Relaxed point defects in Sc3IrO6 (R-3)

Each is one defect in a periodic cell, named by the atoms that it adds and removes. Nearby atoms may have rearranged, and its site needn't be the most stable one. Unless it was free, the lattice is the bulk crystal's, which may come from another functional.

One interstitial Be atom (BeIr8O48Sc24, charge +1, atomic moments summing to 0.9 μB), loosely relaxed in r2SCAN:
81
Lattice="0 0 -10.3668 -8.8506 5.1099 -3.4556 8.8506 5.1099 -3.4556" pbc="T T T"
Ir 0.028 10.193 -17.151
O 0.511 8.894 -15.54
Sc -1.607 8.367 -15.344
O 2.685 7.84 -14.538
Be 0.274 9.294 -13.973
O -0.957 8.51 -13.391
O -5.088 4.166 -13.168
O 3.645 4.191 -13.136
Sc -3.523 5.642 -12.555
O 0.581 3.7 -12.462
O -1.481 5.311 -12.471
Sc 5.221 5.636 -12.501
O 0.985 6.329 -12.498
Sc 2.305 7.936 -12.479
O 7.317 5.299 -12.402
Sc -6.481 4.82 -11.81
O -5.297 6.462 -11.762
O -2.827 7.48 -11.775
Sc -1.327 3.386 -11.669
Sc 2.18 4.771 -11.684
O 3.487 6.426 -11.717
Sc -0.752 7.156 -11.711
O 5.422 4.022 -11.097
O -3.352 4.051 -11.1
O 0.764 8.581 -11.056
O 2.623 2.729 -11.034
Ir -4.369 7.682 -10.411
O -7.257 4.804 -9.811
O -1.016 3.638 -9.658
O 1.839 4.969 -9.652
O -0.734 6.767 -9.689
Sc -3.078 4.273 -9.081
Sc 5.805 4.283 -9.077
O -3.87 6.225 -9.062
O 5.019 6.249 -9.061
Sc 2.268 2.918 -9.013
O 2.895 7.876 -9.032
Sc 0.803 8.192 -9.02
O 0.983 1.218 -8.94
Ir 0.023 5.129 -8.64
O -2.906 2.355 -8.293
O -5.039 4.022 -8.295
O 3.894 4.006 -8.296
Sc -2.26 7.304 -8.323
Sc -0.806 2.082 -8.217
Sc -5.816 5.987 -8.215
Sc 3.078 5.967 -8.229
O -0.942 8.973 -8.148
O -1.807 5.241 -7.675
O 0.769 3.487 -7.609
O 6.952 5.241 -7.567
O 1.06 6.629 -7.58
Ir -4.431 2.565 -6.935
O -2.756 7.381 -6.34
O -0.776 1.691 -6.19
O -5.44 6.125 -6.218
O 3.408 6.171 -6.204
O 2.929 2.757 -5.655
Sc -2.171 5.355 -5.667
Sc 0.806 3.092 -5.573
O -3.461 3.731 -5.573
O 5.397 3.773 -5.574
Sc 1.384 6.813 -5.552
Sc 6.71 5.418 -5.536
Ir -4.464 7.639 -5.206
Ir -0.056 0.085 -5.03
O -0.599 6.485 -4.941
O -0.953 3.883 -4.784
Sc -5.201 4.573 -4.81
Sc 3.643 4.575 -4.799
O 1.553 4.913 -4.826
Sc -2.247 2.208 -4.748
O -7.291 4.893 -4.707
O -3.627 6.014 -4.202
O 1.216 1.706 -4.08
O 5.208 5.997 -4.143
Ir 0.012 5.119 -3.484
O -2.534 2.371 -2.715
Sc 1.403 1.723 -2.083
Ir -4.366 2.531 -1.733
O -0.521 1.371 -1.258

One interstitial Ag atom (AgIr8O48Sc24, charge +1), loosely relaxed in r2SCAN:
81
Lattice="0 0 -10.3668 -8.8506 5.1099 -3.4556 8.8506 5.1099 -3.4556" pbc="T T T"
O 0.681 8.76 -16.021
Sc -1.584 8.515 -15.26
O 2.755 7.87 -14.363
Ag 0.584 7.986 -13.874
Ir -8.844 5.111 -13.815
Ir -0.003 5.126 -13.821
O -5.161 4.223 -13.105
O 3.65 4.222 -13.126
O -1.192 8.814 -13.071
O 0.574 3.69 -12.492
O -1.521 5.336 -12.459
O 7.304 5.306 -12.475
Sc -3.602 5.631 -12.505
Sc 5.215 5.659 -12.501
O 0.955 6.287 -12.339
Sc 2.46 8.021 -12.233
Ir -4.4 2.572 -12.085
Ir 4.383 2.57 -12.087
Sc -1.363 3.397 -11.686
Sc 2.176 4.749 -11.671
Sc -6.597 4.815 -11.656
O -5.351 6.466 -11.716
O -2.908 7.447 -11.689
O 3.519 6.391 -11.605
Sc -0.838 7.14 -11.603
O -3.369 4.049 -11.06
O 5.42 4.069 -11.064
O 2.59 2.699 -11.049
O 0.775 8.601 -11.029
O -1.035 3.592 -9.661
O 1.805 4.929 -9.657
O -6.988 5.013 -9.594
O -0.761 6.75 -9.64
O 0.957 1.182 -8.973
Sc 2.238 2.875 -9.027
Sc -3.009 4.293 -9.045
Sc 5.749 4.284 -9.004
O -3.829 6.249 -9.041
O 5.019 6.237 -8.987
O 2.909 7.899 -8.986
Sc 0.81 8.203 -9.022
Ir -0.002 5.086 -8.648
O 3.814 3.991 -8.252
Sc 3.069 5.943 -8.27
Sc -2.267 7.357 -8.266
O -0.949 9.009 -8.259
Sc -0.793 2.03 -8.216
O -2.888 2.358 -8.238
Sc -5.758 6.017 -8.214
O -4.896 4.078 -8.133
O 1.049 6.564 -7.669
O 0.754 3.453 -7.607
O -1.8 5.284 -7.617
O 7.039 5.282 -7.589
Ir -4.386 2.566 -6.852
Ir 4.419 2.578 -6.901
O -2.708 7.5 -6.268
O -0.757 1.662 -6.189
O -5.485 6.196 -6.184
O 3.391 6.205 -6.232
Sc 1.417 6.783 -5.73
Sc 0.809 3.081 -5.582
O 5.366 3.802 -5.554
Sc -2.194 5.419 -5.615
Sc 6.68 5.454 -5.571
O 2.9 2.814 -5.538
O -3.473 3.776 -5.511
Ir -0.001 0.043 -5.139
O -0.622 6.532 -4.906
Sc -2.233 2.236 -4.752
O -0.938 3.917 -4.803
Sc -5.232 4.623 -4.752
Sc 3.623 4.632 -4.772
O -7.321 4.909 -4.787
O 1.523 4.933 -4.819
O -3.662 6.048 -4.159
O 1.051 1.509 -4.143
O 5.193 6.041 -4.141
O -2.602 2.408 -2.752
Sc 1.349 1.719 -2.122
O -0.588 1.442 -1.328

One interstitial Ag atom (AgIr8O48Sc24, charge -1), loosely relaxed in r2SCAN:
81
Lattice="0 0 -10.3668 -8.8506 5.1099 -3.4556 8.8506 5.1099 -3.4556" pbc="T T T"
O 0.586 8.806 -15.839
Sc -1.463 8.372 -15.276
O 2.64 7.831 -14.531
Ir -8.838 5.106 -13.737
O -1.222 8.34 -13.277
O 3.656 4.189 -13.174
O -5.205 4.206 -13.11
O -1.56 5.284 -12.567
O 1.034 6.25 -12.587
O 0.546 3.695 -12.489
Sc -3.62 5.632 -12.531
Sc 5.237 5.613 -12.52
Sc 2.363 7.916 -12.484
O 7.317 5.317 -12.434
Sc -1.386 3.402 -11.751
Sc -0.76 7.039 -11.755
Sc 2.177 4.742 -11.734
O -5.368 6.435 -11.701
O 3.522 6.392 -11.703
O -2.898 7.409 -11.672
Sc -6.615 4.767 -11.629
O 2.555 2.685 -11.094
O 5.424 4.039 -11.092
O -3.411 4.064 -11.098
O 0.866 8.115 -11.088
Ir 4.482 7.63 -10.37
Ag 8.475 5.185 -10.189
O -1.064 3.772 -9.764
O 1.84 4.983 -9.71
O -0.854 6.786 -9.68
O -6.942 4.879 -9.469
Sc 2.296 2.876 -9.081
Sc 5.868 4.192 -9.073
Sc -3.1 4.322 -9.087
Sc 0.801 8.214 -9.061
O 5.101 6.179 -8.995
O -3.894 6.26 -9.01
O 2.949 7.875 -9.018
O 0.964 1.209 -8.94
Ir 0.018 5.182 -8.7
Sc -0.822 2.224 -8.416
O -2.927 2.375 -8.399
O 3.893 3.965 -8.335
Sc 3.106 5.946 -8.288
Sc -2.273 7.353 -8.284
O -4.951 3.986 -8.194
Sc -5.801 6.048 -8.203
O -0.953 8.968 -8.138
O 0.851 3.549 -7.746
Ir -8.381 4.98 -7.736
O -1.805 5.281 -7.672
O 1.084 6.617 -7.644
O 7.241 5.31 -7.517
Ir 4.415 2.573 -6.923
O -0.937 2.111 -6.435
O 3.404 6.189 -6.253
O -2.73 7.456 -6.274
O -5.526 6.186 -6.198
Sc 0.73 3.219 -5.699
Sc -2.229 5.401 -5.66
O 2.862 2.818 -5.604
O -3.494 3.758 -5.557
O 5.387 3.804 -5.601
Sc 6.742 5.427 -5.563
Sc 1.389 6.858 -5.632
O -0.578 6.482 -4.975
Sc -2.193 2.232 -4.799
O -1.021 3.966 -4.819
Sc -5.253 4.596 -4.774
Sc 3.627 4.619 -4.823
O 1.547 4.963 -4.848
O -7.29 4.878 -4.671
O 0.86 1.871 -4.199
O -3.695 6.02 -4.179
O 5.194 6.021 -4.172
Ir -0.002 5.112 -3.526
O -2.613 2.37 -2.761
Sc 1.272 1.658 -2.193
Ir -4.414 2.554 -1.747
Ir 4.365 2.55 -1.738
O -0.596 1.46 -1.23

One interstitial Ag atom (AgIr8O48Sc24, charge -3), loosely relaxed in r2SCAN:
81
Lattice="0 0 -10.3668 -8.8506 5.1099 -3.4556 8.8506 5.1099 -3.4556" pbc="T T T"
Ir 0.018 10.173 -17.164
O 0.613 8.719 -15.881
Sc -1.423 8.393 -15.23
O 2.586 7.713 -14.535
O -1.198 8.431 -13.261
O -5.098 4.144 -13.141
O 3.637 4.149 -13.139
O -1.486 5.318 -12.471
Sc -3.548 5.603 -12.528
Sc 5.221 5.596 -12.513
O 0.996 6.293 -12.516
Sc 2.316 8.01 -12.482
O 0.577 3.693 -12.416
O 7.32 5.287 -12.409
Sc -6.553 4.703 -11.751
O -5.304 6.44 -11.811
Sc -1.358 3.378 -11.726
Sc 2.183 4.766 -11.703
O 3.495 6.419 -11.739
Sc -0.714 7.165 -11.705
O -2.855 7.369 -11.705
O -0.637 1.509 -11.373
O -3.397 4.023 -11.091
O 5.415 4.019 -11.132
O 2.622 2.71 -11.034
O 0.911 8.37 -11.047
Ir -4.391 7.643 -10.4
Ir 4.466 7.622 -10.388
O -6.644 4.915 -9.771
O -1.066 3.759 -9.711
O 1.834 4.962 -9.678
O -0.779 6.79 -9.66
Sc 5.803 4.154 -9.087
Sc -3.083 4.294 -9.085
O 5.024 6.159 -9.062
Sc 0.823 8.215 -9.068
Sc 2.279 2.856 -9.022
O -3.834 6.233 -9.031
O 2.952 7.845 -9.012
O 0.981 1.175 -8.936
Ir 0.025 5.152 -8.656
Sc -0.829 2.144 -8.393
O -2.944 2.351 -8.416
O 3.862 3.951 -8.297
Sc 3.097 5.92 -8.259
Sc -2.245 7.326 -8.256
O -4.951 3.987 -8.196
Sc -5.764 5.982 -8.227
O -0.94 8.944 -8.128
O 0.811 3.496 -7.677
O -1.799 5.258 -7.648
O 1.096 6.611 -7.633
O 6.783 5.002 -7.527
Ag 0.039 0.024 -6.479
O -1.022 2.002 -6.454
O -5.413 6.056 -6.164
O 3.401 6.123 -6.223
O -2.68 7.429 -6.246
O 2.907 2.774 -5.687
Sc 0.681 3.007 -5.59
O -3.462 3.72 -5.571
Sc -2.193 5.356 -5.635
Sc 1.373 6.76 -5.6
O 5.367 3.724 -5.517
Sc 6.754 5.417 -5.537
Ir -4.456 7.612 -5.191
Ir 4.421 7.608 -5.164
O 1.51 4.841 -4.852
O -0.581 6.455 -4.899
O -0.997 3.921 -4.779
Sc -5.191 4.541 -4.783
Sc 3.598 4.533 -4.805
Sc -2.227 2.125 -4.738
O -7.261 4.842 -4.644
O -3.628 5.991 -4.169
O 1.441 1.861 -4.051
O 5.158 5.961 -4.145
Ir -0.202 0.701 -3.953
Ir 0.015 5.084 -3.471
O -2.653 2.374 -2.699
Sc 1.306 1.657 -2.042

One interstitial Ag atom (AgIr8O48Sc24, charge -2, atomic moments summing to 0.9 μB), loosely relaxed in r2SCAN:
81
Lattice="0 0 -10.3668 -8.8506 5.1099 -3.4556 8.8506 5.1099 -3.4556" pbc="T T T"
O 0.563 8.775 -15.871
Sc -1.466 8.423 -15.227
O 2.653 7.745 -14.617
Ir 8.827 5.113 -13.722
O 3.627 4.204 -13.164
O -1.215 8.425 -13.238
Sc -3.578 5.64 -12.559
O 0.981 6.327 -12.582
Sc 2.32 8.038 -12.588
O 0.559 3.71 -12.45
O -1.519 5.326 -12.507
Sc 5.205 5.628 -12.535
O 7.284 5.331 -12.419
Sc -6.56 4.757 -11.863
O -5.329 6.475 -11.866
O 3.472 6.466 -11.779
Sc -1.373 3.402 -11.727
Sc 2.159 4.81 -11.732
Sc -0.772 7.104 -11.713
O -2.894 7.425 -11.675
O 2.594 2.753 -11.078
O -3.389 4.045 -11.122
O 5.416 4.078 -11.104
O 0.926 8.178 -10.988
Ir 4.418 7.658 -10.404
O -6.625 4.932 -9.901
O -1.078 3.742 -9.724
O 1.807 4.997 -9.702
O -0.845 6.796 -9.655
Sc 2.267 2.902 -9.072
Sc 5.834 4.231 -9.058
Sc -3.126 4.328 -9.105
O 5.003 6.209 -9.078
O 0.944 1.243 -8.978
O -3.908 6.25 -9.028
O 2.929 7.879 -8.991
Sc 0.804 8.217 -8.944
Ir -0.008 5.167 -8.678
Sc -0.857 2.17 -8.359
O -2.964 2.385 -8.394
O 3.864 3.983 -8.318
Sc 3.084 5.943 -8.275
Sc -2.306 7.338 -8.268
O -4.995 4.003 -8.235
Sc -5.904 5.979 -8.237
O -0.998 8.964 -8.107
O 0.799 3.534 -7.703
O -1.831 5.267 -7.663
O 6.926 5.295 -7.629
O 1.07 6.583 -7.606
Ir -8.308 4.974 -7.43
Ir 4.391 2.545 -6.952
Ag 0.013 0.022 -6.564
O -0.943 1.982 -6.384
O -2.697 7.459 -6.255
O 3.411 6.147 -6.25
O -5.498 6.202 -6.197
Sc 0.713 3.142 -5.671
O 2.834 2.781 -5.632
O -3.486 3.757 -5.599
O 5.356 3.756 -5.602
Sc -2.205 5.397 -5.649
Sc 6.744 5.41 -5.629
Sc 1.359 6.808 -5.601
Ir 4.476 7.619 -5.225
O 1.517 4.902 -4.853
O -0.597 6.488 -4.918
Sc -2.267 2.191 -4.819
O -1.012 3.925 -4.8
Sc -5.221 4.604 -4.826
Sc 3.611 4.576 -4.831
O -7.228 4.889 -4.523
O -3.657 6.037 -4.201
O 5.208 5.965 -4.196
O 0.932 1.828 -4.103
Ir -0.007 5.107 -3.499
O -2.558 2.395 -2.768
O -5.054 4.154 -2.818
Sc 1.318 1.669 -2.089
Ir 4.384 2.569 -1.745
O -0.62 1.465 -1.209

One interstitial Ag atom (AgIr8O48Sc24, atomic moments summing to 1 μB), loosely relaxed in r2SCAN:
81
Lattice="0 0 -10.3668 -8.8506 5.1099 -3.4556 8.8506 5.1099 -3.4556" pbc="T T T"
O 0.58 8.806 -15.849
Sc -1.471 8.353 -15.278
O 2.642 7.853 -14.519
Ir -8.835 5.104 -13.755
O -1.221 8.345 -13.263
O 3.654 4.192 -13.162
O -5.217 4.205 -13.118
O -1.57 5.282 -12.568
O 0.552 3.705 -12.477
Sc -3.633 5.625 -12.539
Sc 5.237 5.615 -12.514
O 1.025 6.285 -12.547
Sc 2.359 7.928 -12.489
O 7.323 5.312 -12.448
Sc -1.391 3.398 -11.757
Sc -0.791 7.017 -11.761
Sc 2.181 4.759 -11.722
O -5.373 6.435 -11.701
O 3.519 6.406 -11.707
O -2.906 7.401 -11.671
Sc -6.623 4.777 -11.644
O 2.568 2.696 -11.085
O 5.423 4.025 -11.102
O -3.408 4.06 -11.105
O 0.845 8.249 -11.079
Ir 4.484 7.63 -10.372
Ag 8.455 5.188 -10.286
O -1.057 3.772 -9.772
O 1.848 4.987 -9.7
O -0.82 6.787 -9.692
O -6.966 4.918 -9.45
Sc 2.295 2.883 -9.069
Sc 5.848 4.176 -9.088
Sc -3.089 4.311 -9.097
O 0.955 1.215 -8.952
O 5.102 6.17 -9.004
O -3.867 6.251 -9.027
O 2.944 7.869 -9.026
Sc 0.807 8.17 -9.02
Ir 0.025 5.175 -8.697
Sc -0.821 2.242 -8.41
O -2.919 2.373 -8.392
O 3.891 3.964 -8.322
Sc 3.115 5.941 -8.275
Sc -2.26 7.345 -8.288
O -4.952 3.988 -8.199
Sc -5.744 6.033 -8.219
O -0.943 8.967 -8.161
Ir -8.481 5.032 -7.843
O 0.851 3.551 -7.727
O -1.798 5.274 -7.675
O 1.084 6.606 -7.63
O 7.232 5.27 -7.501
Ir 4.414 2.569 -6.919
O -0.925 2.104 -6.412
O -2.728 7.439 -6.283
O -5.536 6.173 -6.207
O 3.399 6.184 -6.241
Sc 0.748 3.212 -5.695
Sc -2.212 5.391 -5.661
O 2.864 2.811 -5.592
O -3.487 3.756 -5.559
O 5.387 3.795 -5.59
Sc 1.394 6.856 -5.615
Sc 6.715 5.431 -5.527
O -0.576 6.479 -4.963
Sc -2.217 2.249 -4.805
O -0.994 3.954 -4.791
Sc -5.249 4.591 -4.781
Sc 3.625 4.612 -4.811
O 1.546 4.957 -4.831
O -7.304 4.876 -4.719
O 0.917 1.816 -4.174
O -3.693 6.011 -4.19
O 5.185 6.028 -4.164
Ir 0.004 5.125 -3.507
O -2.62 2.354 -2.767
Sc 1.304 1.697 -2.137
Ir 4.367 2.542 -1.748
Ir -4.421 2.556 -1.748
O -0.59 1.456 -1.252

One interstitial B atom (BIr8O48Sc24, charge +3), loosely relaxed in r2SCAN:
81
Lattice="0 0 -10.3668 -8.8506 5.1099 -3.4556 8.8506 5.1099 -3.4556" pbc="T T T"
O 0.576 8.774 -15.856
Sc -1.425 8.259 -15.391
O 2.659 7.86 -14.505
O -1.08 9.196 -13.429
O -5.178 4.172 -13.108
O 3.66 4.202 -13.104
O 0.593 3.661 -12.492
O -1.516 5.319 -12.528
Sc -3.603 5.628 -12.546
O 0.912 6.345 -12.549
Sc 2.264 8.009 -12.505
Sc 5.171 5.651 -12.447
O 7.473 5.366 -12.023
Sc -1.377 3.395 -11.772
O -2.804 7.476 -11.79
Sc -6.635 4.801 -11.684
Sc 2.154 4.784 -11.707
O -5.332 6.466 -11.745
O 3.462 6.459 -11.74
Sc -0.781 7.077 -11.62
O -3.369 4.045 -11.125
O 5.479 3.985 -11.115
O 2.626 2.734 -11.049
O 0.742 8.584 -11.049
B 7.761 5.309 -10.661
Ir -4.364 7.674 -10.393
Ir -0.007 0.01 -10.244
O -1.038 3.815 -9.797
O 1.836 4.975 -9.669
O -0.709 6.735 -9.667
O -7.02 4.981 -9.648
Sc -3.108 4.289 -9.121
O -3.831 6.226 -9.065
O 2.897 7.897 -9.054
O 0.941 1.293 -8.981
Sc 2.305 2.903 -9.043
Sc 5.666 4.265 -9.035
O 5.001 6.222 -9.049
Sc 0.819 8.187 -8.999
Ir -8.781 5.139 -8.557
Ir 0.045 5.138 -8.624
Sc -0.726 2.412 -8.409
O -2.851 2.384 -8.317
O -5.003 3.992 -8.263
Sc -2.252 7.3 -8.281
O 3.827 4.018 -8.22
Sc -5.75 5.949 -8.201
Sc 3.052 5.983 -8.221
O -0.933 8.958 -8.132
O -1.792 5.218 -7.657
O 7.061 5.24 -7.632
O 1.07 6.604 -7.576
O 0.794 3.507 -7.538
Ir -4.409 2.556 -6.938
O -0.903 1.36 -6.465
O -2.706 7.385 -6.298
O -5.512 6.121 -6.169
O 3.403 6.167 -6.194
O 2.99 2.764 -5.571
O 5.43 3.774 -5.579
Sc -2.17 5.301 -5.645
Sc 6.736 5.406 -5.561
Sc 1.44 6.826 -5.554
Sc 0.96 3.134 -5.52
O -3.489 3.72 -5.541
Ir -4.455 7.628 -5.194
Ir 4.451 7.644 -5.169
O -0.918 3.754 -4.877
Sc -5.223 4.578 -4.754
Sc 3.71 4.608 -4.762
O 1.597 4.898 -4.778
O -0.584 6.466 -4.848
Sc -2.29 2.178 -4.739
O -7.393 4.894 -4.686
O -3.641 5.982 -4.202
O 1.092 1.498 -4.122
O 5.265 5.999 -4.108
Ir 0.006 5.053 -3.496
O -2.617 2.336 -2.768
Sc 1.376 1.713 -2.079
O -0.572 1.436 -1.253

One interstitial B atom (BIr8O48Sc24, charge +1), loosely relaxed in r2SCAN:
81
Lattice="0 0 -10.3668 -8.8506 5.1099 -3.4556 8.8506 5.1099 -3.4556" pbc="T T T"
Ir 4.364 7.669 -15.512
Sc -1.253 8.592 -15.193
O 1.076 8.682 -15.038
B 1.934 8.788 -13.996
O 2.95 7.87 -13.901
Ir 0.033 5.178 -13.809
O 3.655 4.206 -13.152
O -1.067 8.719 -13.101
Sc -6.776 4.992 -12.773
Sc -3.63 5.624 -12.563
O 0.582 3.731 -12.482
O -1.531 5.349 -12.505
O 7.263 5.367 -12.479
Sc 5.22 5.572 -12.513
O 0.972 6.373 -12.377
Ir -0.035 10.186 -12.079
O -5.475 6.392 -11.895
Sc -1.41 3.401 -11.761
O -2.941 7.439 -11.756
Sc 2.342 7.84 -11.807
Sc 2.17 4.715 -11.68
Sc -0.832 7.16 -11.663
O 3.557 6.247 -11.459
O 2.614 2.714 -11.084
O -3.406 4.038 -11.131
O 5.535 4.001 -11.096
O 0.658 8.628 -10.887
O -1.106 3.676 -9.719
O 1.755 4.967 -9.655
O -7.053 4.636 -9.56
O -0.8 6.761 -9.627
O 0.767 1.418 -9.267
Sc -3.097 4.284 -9.097
Sc 5.791 4.25 -9.089
O -3.898 6.219 -9.106
O 2.838 7.859 -9.087
Sc 2.195 2.948 -9.048
O 5.02 6.219 -8.981
Sc 0.703 8.21 -8.863
Ir -0.051 5.114 -8.636
O -2.928 2.352 -8.283
O 3.82 3.993 -8.318
Sc 3.056 5.938 -8.26
Sc -2.335 7.335 -8.258
O -1.09 9.011 -8.297
Sc -0.859 2.119 -8.243
Sc -5.792 5.957 -8.239
O -4.944 4.064 -8.059
O 7.032 5.293 -7.656
O 0.72 3.475 -7.591
O -1.874 5.277 -7.643
O 1.016 6.565 -7.557
Ir 4.341 2.509 -7.009
Ir -4.354 2.524 -6.859
O -5.486 6.243 -6.263
O -0.76 1.626 -6.228
O 3.366 6.159 -6.21
O -2.596 7.545 -6.223
O 5.299 3.728 -5.683
Sc 6.601 5.454 -5.666
O 2.846 2.737 -5.621
Sc 0.777 3.042 -5.587
O -3.375 3.791 -5.633
Sc -2.119 5.49 -5.609
Sc 1.413 6.718 -5.59
Sc -5.135 4.598 -4.99
O -0.538 6.581 -4.877
Sc -2.232 2.239 -4.768
O -0.915 3.921 -4.753
Sc 3.625 4.548 -4.798
O 1.554 4.883 -4.783
O -7.234 4.963 -4.629
O 1.065 1.443 -4.187
O -3.649 6.024 -4.227
O 5.148 6.017 -4.17
Ir 8.705 5.075 -3.483
O -5.038 4.109 -2.978
O -2.851 2.402 -2.839
Sc 1.297 1.737 -2.149
O -0.684 1.545 -1.758
Ir 4.438 2.571 -1.751

One interstitial B atom (BIr8O48Sc24, charge -1), loosely relaxed in r2SCAN:
81
Lattice="0 0 -10.3668 -8.8506 5.1099 -3.4556 8.8506 5.1099 -3.4556" pbc="T T T"
O 0.62 8.797 -16.008
Sc -1.291 8.672 -15.099
O 2.587 7.819 -14.523
Ir 0.013 5.118 -13.825
O 3.652 4.174 -13.142
O -5.205 4.254 -13.125
O -0.97 8.499 -13.031
O 7.175 5.27 -12.899
O 0.589 3.669 -12.488
O -1.52 5.32 -12.478
Sc -3.614 5.645 -12.483
Sc 5.195 5.58 -12.536
O 0.995 6.27 -12.473
Sc 2.276 7.946 -12.448
Ir -4.467 2.582 -12.104
Ir -0.06 10.134 -12.067
Sc -1.377 3.411 -11.752
Sc -6.687 4.775 -11.67
Sc 2.189 4.754 -11.681
O -5.366 6.43 -11.665
O 3.489 6.4 -11.671
Sc -0.723 7.06 -11.598
O -2.866 7.428 -11.645
O 2.635 2.696 -11.103
O 5.523 4.025 -11.064
O -3.405 4.062 -11.078
O 0.943 8.31 -10.927
Ir -4.415 7.661 -10.335
O -1.055 3.697 -9.756
O 1.843 4.935 -9.664
O -7.054 4.859 -9.615
O -0.794 6.704 -9.582
O 1.013 1.209 -9.146
Sc 2.322 2.861 -9.057
Sc 5.91 4.238 -9.031
Sc -3.058 4.291 -9.042
O -3.862 6.239 -8.969
O 5.08 6.215 -9.026
Sc 0.87 8.103 -8.988
O 3.007 7.842 -8.932
Sc -0.87 1.957 -8.606
Ir 0.031 5.071 -8.626
O -2.966 2.324 -8.429
O 3.931 3.963 -8.289
O -0.922 8.984 -8.337
O -4.992 3.98 -8.24
Sc -5.817 5.928 -8.247
Sc 3.121 5.901 -8.231
Sc -2.251 7.338 -8.197
O 0.914 3.449 -7.666
O -1.789 5.26 -7.598
O 1.092 6.516 -7.594
O 7.028 5.254 -7.509
Ir -4.378 2.538 -6.917
B -0.859 0.837 -6.621
O -1.043 2.2 -6.541
O -5.463 6.21 -6.245
O 3.39 6.17 -6.211
O -2.557 7.523 -6.18
Sc 0.782 3.096 -5.653
O 2.869 2.745 -5.557
O -3.452 3.792 -5.567
Sc -2.127 5.469 -5.566
Sc 1.37 6.824 -5.582
O 5.364 3.76 -5.507
Sc 6.647 5.424 -5.521
Ir -4.388 7.667 -5.192
O -7.253 4.892 -4.87
O -0.942 3.9 -4.758
Sc -5.191 4.618 -4.787
Sc 3.596 4.579 -4.792
O 1.513 4.883 -4.837
O -0.554 6.584 -4.794
Sc -2.276 2.257 -4.732
O 0.976 1.484 -4.21
O 5.084 6.041 -4.191
O -3.636 6.027 -4.147
Ir -8.808 5.085 -3.572
O -2.658 2.414 -2.741
Sc 1.375 1.716 -2.181
O -0.577 1.439 -1.4

One interstitial B atom (BIr8O48Sc24, charge -3), loosely relaxed in r2SCAN:
81
Lattice="0 0 -10.3668 -8.8506 5.1099 -3.4556 8.8506 5.1099 -3.4556" pbc="T T T"
Ir 0.006 10.169 -17.127
O 0.585 8.717 -15.822
Sc -1.325 8.447 -15.059
O 2.601 7.697 -14.62
O -5.148 4.148 -13.14
O -0.706 8.718 -12.965
O 1.051 6.192 -12.56
Sc 2.439 7.889 -12.636
O -1.544 5.214 -12.537
Sc 5.272 5.529 -12.547
Sc -3.615 5.567 -12.521
O 0.573 3.667 -12.404
O 7.33 5.262 -12.351
B 0.182 9.284 -11.968
O -2.8 7.397 -11.853
O 3.551 6.336 -11.755
O -5.337 6.439 -11.786
Sc -1.358 3.32 -11.715
Sc -6.64 4.737 -11.703
Sc 2.222 4.686 -11.739
Sc -0.753 6.912 -11.748
O 0.904 8.25 -11.288
O -3.411 4.01 -11.079
O 2.64 2.67 -11.04
O 5.546 3.962 -11.021
Ir 4.427 7.65 -10.449
Ir -4.354 7.651 -10.449
O -6.895 4.798 -9.755
O -1.062 3.73 -9.685
O 1.805 4.954 -9.725
O -0.785 6.842 -9.724
Sc 0.773 8.416 -9.185
Sc -3.072 4.3 -9.083
O 4.928 6.222 -9.091
O 2.87 7.918 -9.126
Sc 2.241 2.861 -9.038
Sc 5.719 4.266 -9.004
O -3.851 6.246 -9.049
O 0.96 1.196 -8.911
Ir 0.008 5.192 -8.691
O -2.944 2.325 -8.422
Sc -0.838 2.093 -8.291
O -4.976 3.984 -8.304
O 3.819 3.981 -8.304
Sc -5.916 5.955 -8.276
Sc 3.004 5.988 -8.324
Sc -2.25 7.353 -8.247
O -0.942 8.959 -8.118
O 0.765 3.541 -7.699
O -1.803 5.309 -7.655
O 1.048 6.708 -7.691
O 6.741 5.246 -7.6
O -0.945 1.865 -6.373
O 3.379 6.13 -6.289
O -5.451 6.1 -6.197
O -2.588 7.528 -6.196
O 2.941 2.765 -5.767
O -3.519 3.793 -5.656
Sc 1.355 6.779 -5.667
Sc 0.642 3.072 -5.639
O 5.408 3.753 -5.592
Sc -2.225 5.434 -5.643
Sc 6.804 5.447 -5.591
Ir -4.414 7.616 -5.189
Ir 4.439 7.603 -5.218
O -1.045 3.978 -4.859
Sc 3.62 4.541 -4.868
O 1.524 4.888 -4.87
Sc -2.287 2.211 -4.806
Sc -5.225 4.58 -4.797
O -0.589 6.491 -4.818
O -7.268 4.849 -4.586
O -3.648 5.986 -4.153
O 5.195 5.958 -4.178
Ir -0.132 0.748 -4.081
O 1.436 2.056 -4.083
Ir 0.019 5.037 -3.493
O 3.707 4.135 -2.821
O -2.616 2.396 -2.723
Sc 1.295 1.617 -2.093
O -0.611 1.462 -1.033
